Relaxed structures from a DFT study of CH2C(O)O adsorbed on Ir(111)

They can include metastable forms and reference structures, such as a clean host or a free molecule. Learned potentials proposed many of the starting structures, and made any amorphous part.

A slab (C2H2Ir96O2), relaxed in rev-vdW-DF2 with the first 64 atoms held:
102
Lattice="10.9144 0 0 -5.4572 9.4522 0 0 0 27.5" pbc="T T F"
Ir 1.364 0.788 6
Ir 4.093 0.788 6
Ir 6.822 0.788 6
Ir 9.55 0.788 6
Ir 0 3.151 6
Ir 2.729 3.151 6
Ir 5.457 3.151 6
Ir 8.186 3.151 6
Ir -1.364 5.514 6
Ir 1.364 5.514 6
Ir 4.093 5.514 6
Ir 6.822 5.514 6
Ir -2.729 7.877 6
Ir 0 7.877 6
Ir 2.729 7.877 6
Ir 5.457 7.877 6
Ir 0 0 8.228
Ir 2.729 0 8.228
Ir 5.457 0 8.228
Ir 8.186 0 8.228
Ir -1.364 2.363 8.228
Ir 1.364 2.363 8.228
Ir 4.093 2.363 8.228
Ir 6.822 2.363 8.228
Ir -2.729 4.726 8.228
Ir 0 4.726 8.228
Ir 2.729 4.726 8.228
Ir 5.457 4.726 8.228
Ir -4.093 7.089 8.228
Ir -1.364 7.089 8.228
Ir 1.364 7.089 8.228
Ir 4.093 7.089 8.228
Ir 0 1.575 10.456
Ir 2.729 1.575 10.456
Ir 5.457 1.575 10.456
Ir 8.186 1.575 10.456
Ir -1.364 3.938 10.456
Ir 1.364 3.938 10.456
Ir 4.093 3.938 10.456
Ir 6.822 3.938 10.456
Ir -2.729 6.301 10.456
Ir 0 6.301 10.456
Ir 2.729 6.301 10.456
Ir 5.457 6.301 10.456
Ir -4.093 8.665 10.456
Ir -1.364 8.665 10.456
Ir 1.364 8.665 10.456
Ir 4.093 8.665 10.456
Ir 1.364 0.788 12.684
Ir 4.093 0.788 12.684
Ir 6.822 0.788 12.684
Ir 9.55 0.788 12.684
Ir 0 3.151 12.684
Ir 2.729 3.151 12.684
Ir 5.457 3.151 12.684
Ir 8.186 3.151 12.684
Ir -1.364 5.514 12.684
Ir 1.364 5.514 12.684
Ir 4.093 5.514 12.684
Ir 6.822 5.514 12.684
Ir -2.729 7.877 12.684
Ir 0 7.877 12.684
Ir 2.729 7.877 12.684
Ir 5.457 7.877 12.684
Ir 2.74 0.02 14.93
Ir 5.46 0.02 14.928
Ir -1.36 2.36 14.893
Ir 1.391 2.355 14.927
Ir 4.098 2.369 14.935
Ir 6.805 2.353 14.925
Ir 0.011 4.719 14.89
Ir 2.745 4.714 14.914
Ir 5.451 4.71 14.917
Ir 8.183 4.717 14.886
Ir -4.09 7.084 14.894
Ir -1.359 7.094 14.887
Ir 1.37 7.085 14.898
Ir 4.098 7.082 14.893
Ir -5.451 9.448 14.894
Ir 2.733 9.448 14.896
Ir 2.69 1.546 17.131
Ir 5.521 1.54 17.132
Ir -0.012 1.564 17.076
Ir 8.223 1.568 17.077
Ir -1.354 3.935 17.075
Ir 1.342 3.955 17.067
Ir 6.866 3.951 17.065
Ir -2.716 6.291 17.076
Ir 0.007 6.292 17.077
Ir 2.736 6.312 17.076
Ir 5.476 6.311 17.076
Ir -4.095 8.635 17.077
Ir -1.35 8.609 17.065
Ir 1.392 8.632 17.078
Ir 4.108 8.657 17.082
Ir 4.101 3.985 17.177
O 2.976 1.687 19.181
O 5.241 1.681 19.183
C 4.111 2.336 19.243
C 4.115 3.792 19.336
H 5.035 4.218 19.745
H 3.201 4.222 19.755

A slab (C2H2Ir96O2), relaxed in rev-vdW-DF2 with the first 64 atoms held:
102
Lattice="10.9144 0 0 -5.4572 9.4522 0 0 0 27.5" pbc="T T F"
Ir 1.364 0.788 6
Ir 4.093 0.788 6
Ir 6.822 0.788 6
Ir 9.55 0.788 6
Ir 0 3.151 6
Ir 2.729 3.151 6
Ir 5.457 3.151 6
Ir 8.186 3.151 6
Ir -1.364 5.514 6
Ir 1.364 5.514 6
Ir 4.093 5.514 6
Ir 6.822 5.514 6
Ir -2.729 7.877 6
Ir 0 7.877 6
Ir 2.729 7.877 6
Ir 5.457 7.877 6
Ir 0 0 8.228
Ir 2.729 0 8.228
Ir 5.457 0 8.228
Ir 8.186 0 8.228
Ir -1.364 2.363 8.228
Ir 1.364 2.363 8.228
Ir 4.093 2.363 8.228
Ir 6.822 2.363 8.228
Ir -2.729 4.726 8.228
Ir 0 4.726 8.228
Ir 2.729 4.726 8.228
Ir 5.457 4.726 8.228
Ir -4.093 7.089 8.228
Ir -1.364 7.089 8.228
Ir 1.364 7.089 8.228
Ir 4.093 7.089 8.228
Ir 0 1.575 10.456
Ir 2.729 1.575 10.456
Ir 5.457 1.575 10.456
Ir 8.186 1.575 10.456
Ir -1.364 3.938 10.456
Ir 1.364 3.938 10.456
Ir 4.093 3.938 10.456
Ir 6.822 3.938 10.456
Ir -2.729 6.301 10.456
Ir 0 6.301 10.456
Ir 2.729 6.301 10.456
Ir 5.457 6.301 10.456
Ir -4.093 8.665 10.456
Ir -1.364 8.665 10.456
Ir 1.364 8.665 10.456
Ir 4.093 8.665 10.456
Ir 1.364 0.788 12.684
Ir 4.093 0.788 12.684
Ir 6.822 0.788 12.684
Ir 9.55 0.788 12.684
Ir 0 3.151 12.684
Ir 2.729 3.151 12.684
Ir 5.457 3.151 12.684
Ir 8.186 3.151 12.684
Ir -1.364 5.514 12.684
Ir 1.364 5.514 12.684
Ir 4.093 5.514 12.684
Ir 6.822 5.514 12.684
Ir -2.729 7.877 12.684
Ir 0 7.877 12.684
Ir 2.729 7.877 12.684
Ir 5.457 7.877 12.684
Ir 0.007 0 14.89
Ir 2.735 0.017 14.923
Ir 5.459 0.002 14.896
Ir -1.359 2.361 14.892
Ir 1.381 2.367 14.942
Ir 4.088 2.365 14.936
Ir 6.82 2.362 14.889
Ir 0.021 4.715 14.926
Ir 2.732 4.712 14.937
Ir 5.443 4.71 14.915
Ir 8.185 4.724 14.893
Ir -4.09 7.083 14.888
Ir -1.363 7.086 14.891
Ir 1.37 7.083 14.895
Ir 4.096 7.078 14.889
Ir 2.732 9.448 14.894
Ir -0.038 1.543 17.071
Ir 2.74 1.528 17.125
Ir 5.512 1.546 17.072
Ir 8.196 1.568 17.079
Ir -1.378 3.929 17.073
Ir 6.852 3.932 17.073
Ir 1.337 3.955 17.13
Ir -2.721 6.298 17.075
Ir 0 6.316 17.075
Ir 2.739 6.342 17.071
Ir 5.473 6.311 17.072
Ir -4.095 8.641 17.073
Ir -1.342 8.638 17.075
Ir 1.376 8.657 17.081
Ir 4.106 8.655 17.079
Ir 4.155 3.957 17.174
O 2.711 1.816 19.184
C 2.71 3.123 19.238
O 1.581 3.781 19.186
C 3.976 3.851 19.325
H 4.8 3.266 19.743
H 3.886 4.858 19.743
